Relaxed surfaces of Zr2NiGa3 (Cm)

Miller indices refer to the conventional cell with roughly a = 9.9 Å, b = 4.2 Å, c = 6.6 Å, beta = 131.3°. A slab's termination, or an adsorbate's site, needn't be the most stable one. Unless it was free, the lattice is the bulk crystal's, which may come from another functional.

A (20-1) slab (6 Ga, 2 Ni and 4 Zr atoms), relaxed in RPBE with the first 6 atoms held:
12
Lattice="4.2052 0 0 -2.1026 5.0108 0 0 0 22.8061" pbc="T T F"
Ga 2.103 3.81 6.137
Zr 0 1.887 6.478
Ga 0 4.936 7.079
Ni 2.103 2.114 8.223
Ga 0 2.89 9.074
Zr 2.103 5.001 9.126
Zr 2.103 2.328 11.151
Ga 0 4.353 11.203
Ga 0 0.597 11.975
Ni 0 2.699 13.221
Zr 2.103 0.529 13.899
Ga 2.103 3.572 14.042

A (20-1) slab (6 Ga, 2 Ni and 4 Zr atoms), relaxed in RPBE with the first 6 atoms held:
12
Lattice="4.2052 0 0 -2.1026 5.0108 0 0 0 22.8061" pbc="T T F"
Ga 2.103 3.571 6.23
Zr 2.103 0.526 6.379
Ni 0 2.711 7.076
Ga 0 0.579 8.286
Zr 2.103 2.356 9.126
Ga 0 4.381 9.098
Zr 0 0.005 11.175
Ga 0 2.885 11.155
Ni 2.103 2.094 12.15
Ga 0 4.903 13.219
Zr 0 1.896 13.811
Ga 2.103 3.817 14.188

A (20-1) slab with H added as an adsorbate (12 Ga, 1 H, 4 Ni and 8 Zr atoms), relaxed in RPBE with the first 12 atoms held:
25
Lattice="2.1026 5.0108 0 -6.3078 5.0108 0 0 0 22.8061" pbc="T T F"
Ga -2.103 3.81 6.137
Ga -4.205 8.82 6.137
Zr 0 1.887 6.478
Zr -2.103 6.898 6.478
Ga -4.205 4.936 7.079
Ga 0 4.936 7.079
Ni -2.103 2.114 8.223
Ni -4.205 7.125 8.223
Ga 0 2.89 9.074
Zr -2.103 5.001 9.126
Ga -2.103 7.901 9.074
Zr -4.205 10.012 9.126
Zr -2.085 2.347 11.132
Zr -4.223 7.323 11.137
Ga 0.032 4.372 11.204
Ga -4.236 4.329 11.261
Ga -2.098 5.622 11.876
Ga -0.007 0.638 12.039
Ni 0.029 2.749 13.223
Ni -2.125 7.649 13.301
Zr -0.135 5.588 13.918
Zr -4.07 5.668 13.926
Ga -2.097 3.581 13.952
Ga -4.214 8.704 14.007
H -2.097 6.518 14.516

A (20-1) slab with H added as an adsorbate (12 Ga, 1 H, 4 Ni and 8 Zr atoms), relaxed in RPBE with the first 12 atoms held:
25
Lattice="2.1026 5.0108 0 -6.3078 5.0108 0 0 0 22.8061" pbc="T T F"
Ga -2.103 3.81 6.137
Ga -4.205 8.82 6.137
Zr 0 1.887 6.478
Zr -2.103 6.898 6.478
Ga -4.205 4.936 7.079
Ga 0 4.936 7.079
Ni -2.103 2.114 8.223
Ni -4.205 7.125 8.223
Ga 0 2.89 9.074
Zr -2.103 5.001 9.126
Ga -2.103 7.901 9.074
Zr -4.205 10.012 9.126
Zr -2.125 2.307 11.147
Ga -0.034 4.346 11.209
Ga -4.169 4.368 11.19
Zr -4.184 7.36 11.15
Ga 0.006 0.604 11.891
Ga -2.11 5.623 12.05
Ni -0.034 2.667 13.21
Ni -2.08 7.733 13.24
Zr -4.373 5.425 13.937
Zr 0.15 5.53 13.92
Ga -2.09 3.597 14.036
Ga -4.228 8.351 14.035
H -0.009 0.058 14.835

A (20-1) slab with N added as an adsorbate (12 Ga, 1 N, 4 Ni and 8 Zr atoms), relaxed in RPBE with the first 12 atoms held:
25
Lattice="2.1026 5.0108 0 -6.3078 5.0108 0 0 0 22.8061" pbc="T T F"
Ga -2.103 3.81 6.137
Ga -4.205 8.82 6.137
Zr 0 1.887 6.478
Zr -2.103 6.898 6.478
Ga -4.205 4.936 7.079
Ga 0 4.936 7.079
Ni -2.103 2.114 8.223
Ni -4.205 7.125 8.223
Ga 0 2.89 9.074
Zr -2.103 5.001 9.126
Ga -2.103 7.901 9.074
Zr -4.205 10.012 9.126
Zr -2.138 2.332 11.125
Ga -4.179 4.389 11.209
Ga -0.018 4.373 11.191
Zr -4.169 7.385 11.16
Ga 0.006 0.647 11.847
Ga -2.099 5.592 12.121
Ni -0.05 2.735 13.108
Ni -2.078 7.742 13.179
Ga -2.101 3.539 14.043
Zr -4.612 5.258 14.12
Zr 0.349 5.377 14.055
Ga -4.245 8.061 14.183
N 2.043 4.892 15.045

A (20-1) slab (12 Ga, 4 Ni and 8 Zr atoms), relaxed in RPBE with the first 12 atoms held:
24
Lattice="2.1026 5.0108 0 -6.3078 5.0108 0 0 0 22.8061" pbc="T T F"
Ga -2.103 3.81 6.137
Ga -4.205 8.82 6.137
Zr 0 1.887 6.478
Zr -2.103 6.898 6.478
Ga -4.205 4.936 7.079
Ga 0 4.936 7.079
Ni -2.103 2.114 8.223
Ni -4.205 7.125 8.223
Ga 0 2.89 9.074
Zr -2.103 5.001 9.126
Ga -2.103 7.901 9.074
Zr -4.205 10.012 9.126
Zr -4.202 7.336 11.15
Zr -2.104 2.329 11.152
Ga -4.204 4.354 11.203
Ga 0.001 4.352 11.208
Ga 0.001 0.598 11.97
Ga -2.101 5.607 11.979
Ni -0.001 2.687 13.226
Ni -2.1 7.714 13.22
Zr -4.208 5.532 13.898
Zr 0.005 5.551 13.901
Ga -2.097 3.575 14.041
Ga -4.208 8.582 14.038
